Relaxed surfaces of BiNa3O3 (I-43m)

Miller indices refer to the conventional cell with roughly a = 9.6 Å. A slab's termination, or an adsorbate's site, needn't be the most stable one. Unless it was free, the lattice is the bulk crystal's, which may come from another functional.

A (100) slab (12 Bi, 36 Na and 36 O atoms), relaxed in r2SCAN:
84
Lattice="9.6058 0 0 0 9.6058 0 0 0 27.3473" pbc="T T F"
Na 3.662 3.662 7.449
Na 5.944 5.944 7.449
Na 5.692 1.172 7.736
Na 8.434 3.914 7.736
Na 1.172 5.692 7.736
Na 3.914 8.434 7.736
O 3.445 1.258 7.757
Bi 1.394 1.394 7.775
O 1.258 3.445 7.757
O 6.071 3.535 7.849
O 3.535 6.071 7.849
O 8.347 6.161 7.757
Bi 8.212 8.212 7.775
O 6.161 8.347 7.757
O 1.211 1.211 9.834
O 8.394 8.394 9.834
Bi 6.174 3.432 9.914
Bi 3.432 6.174 9.914
Na 3.59 0.944 10.113
O 6.037 1.379 10.059
Na 0.944 3.59 10.113
O 8.227 3.569 10.059
O 1.379 6.037 10.059
Na 8.662 6.015 10.113
O 3.569 8.227 10.059
Na 6.015 8.662 10.113
Na 8.434 1.171 10.304
Na 1.171 8.434 10.304
Na 1.174 1.174 12.19
Na 8.432 8.432 12.19
Na 5.981 0.944 12.454
O 3.555 1.378 12.514
O 1.378 3.555 12.514
Na 8.662 3.625 12.454
Na 0.944 5.981 12.454
O 8.228 6.05 12.514
O 6.05 8.228 12.514
Na 3.625 8.662 12.454
O 8.368 1.238 12.641
O 1.238 8.368 12.641
Bi 3.433 3.433 12.651
Bi 6.173 6.173 12.651
Bi 8.236 1.37 14.696
O 3.565 3.565 14.706
O 6.041 6.041 14.706
Bi 1.37 8.236 14.696
O 6.181 1.247 14.833
O 8.358 3.425 14.833
O 1.247 6.181 14.833
O 3.425 8.358 14.833
Na 3.859 1.178 14.893
Na 1.178 3.859 14.893
Na 8.428 5.747 14.893
Na 5.747 8.428 14.893
Na 5.977 3.629 15.157
Na 3.629 5.977 15.157
Na 3.632 3.632 17.044
Na 5.974 5.974 17.044
Na 5.746 1.213 17.235
Na 8.393 3.859 17.235
Na 1.213 5.746 17.235
Na 3.859 8.393 17.235
O 3.424 1.234 17.289
O 1.234 3.424 17.289
O 8.372 6.182 17.289
O 6.182 8.372 17.289
Bi 1.371 1.371 17.433
Bi 8.234 8.234 17.433
O 6.014 3.592 17.513
O 3.592 6.014 17.513
O 1.268 1.268 19.498
O 8.338 8.338 19.498
Na 3.631 0.889 19.612
O 6.061 1.358 19.591
Bi 6.197 3.409 19.573
O 8.248 3.545 19.591
Na 0.889 3.631 19.612
Na 8.717 5.974 19.612
O 1.358 6.061 19.591
Bi 3.409 6.197 19.573
O 3.545 8.248 19.591
Na 5.974 8.717 19.612
Na 8.465 1.141 19.898
Na 1.141 8.465 19.898

A (310) slab (16 Bi, 48 Na and 48 O atoms), relaxed in r2SCAN with the first 50 atoms held:
112
Lattice="9.6058 0 0 -4.8029 15.1881 0 0 0 28.7681" pbc="T T F"
Na 3.623 2.341 11.739
O 6.041 9.893 11.811
Na 8.425 2.038 11.891
O 1.238 9.715 11.9
O 1.238 2.435 12.084
Na -1.18 10.113 12.094
O 6.041 2.258 12.173
Na 3.623 9.809 12.245
O 3.564 12.243 12.595
Na 5.744 4.582 12.739
Na 1.18 11.897 12.689
O 3.424 4.509 12.775
O -1.238 12.331 12.772
Bi 1.369 4.344 12.858
Na -3.623 12.049 12.992
Bi -1.369 14.322 13.298
Na 3.862 6.822 13.485
O -3.424 14.405 13.463
Na 3.862 14.442 13.537
O 6.182 6.859 13.559
Bi -1.369 6.941 13.724
Na 5.983 9.214 14.03
O 8.227 1.567 14.247
Bi 6.172 1.732 14.164
O -1.238 8.932 14.25
Na 0.941 1.493 14.283
Na 1.18 9.366 14.333
O 3.564 9.021 14.427
O 1.238 3.818 14.849
Na 3.623 11.454 14.777
O 6.041 3.64 14.938
Na -1.18 11.151 14.928
Na 3.623 4.037 15.131
O 1.238 11.548 15.122
O -3.564 11.371 15.211
Na -1.18 3.734 15.283
O -1.238 6.167 15.632
Na 5.983 5.822 15.726
O 3.564 6.256 15.81
O 3.424 13.622 15.813
Na -3.862 13.695 15.776
Bi 1.369 13.456 15.896
Na 1.18 5.974 16.029
Bi 3.434 8.247 16.336
Na 8.665 0.747 16.523
O 1.379 8.33 16.501
O 1.379 0.783 16.596
Na -0.941 8.366 16.574
Bi 3.434 0.866 16.761
Na 1.18 3.139 17.068
Na -0.728 3.983 7.59
Bi 3.451 3.99 7.658
O 1.417 4.087 7.773
Na 1.263 6.364 8.003
O 3.707 5.969 8.187
O -1.246 6.093 8.357
Na 6.013 6.428 8.351
Na -1.128 8.453 8.703
Na 3.698 8.099 8.916
O 1.326 8.434 9.125
O 6.068 8.547 9.087
O 3.678 3.247 9.572
O 8.355 3.341 9.742
Na 1.223 2.973 9.751
Bi 6.207 10.455 9.815
O -1.345 10.584 9.789
Na 0.908 10.677 9.773
Na 5.995 3.143 10.04
Bi -1.337 5.328 10.284
Na 3.886 5.383 10.511
O 6.219 5.4 10.498
Na -0.898 12.875 10.508
O 1.359 12.934 10.581
Bi 3.412 13.043 10.681
Na 5.918 0.064 11.07
Bi 1.388 7.828 11.103
O 3.437 7.652 11.235
Na 5.763 7.618 11.286
O 3.545 14.999 11.286
Na 1.149 0.227 11.426
O -1.287 15.054 11.379
Na 0.86 10.666 17.238
O -1.355 10.81 17.22
Bi -3.402 10.881 17.223
O 3.588 2.856 17.252
Na 6.02 3.273 17.331
O 8.399 2.923 17.505
Na -1.179 5.297 17.8
Na 3.643 5.061 17.929
O -3.57 12.8 17.941
O 1.271 12.909 17.889
O 6.025 5.482 18.097
Na 3.64 13.206 18.115
O 1.261 5.18 18.254
Na -1.155 12.913 18.307
O 3.541 0.11 18.687
Na 0.946 7.429 18.729
Na -3.627 14.911 18.686
O 8.379 0.151 18.804
O -1.295 7.384 18.844
Bi 6.266 7.322 19.027
Na 1.159 15.036 19.023
Bi 8.237 2.105 19.406
O 6.186 2.195 19.454
Na 3.938 2.274 19.529
Na 5.782 4.414 20.203
O 3.509 4.491 20.253
Bi 1.464 4.717 20.269
O 6.254 6.564 20.941
O 1.461 6.678 20.88
Na -0.959 6.991 21.074
Na 3.859 6.503 21.309
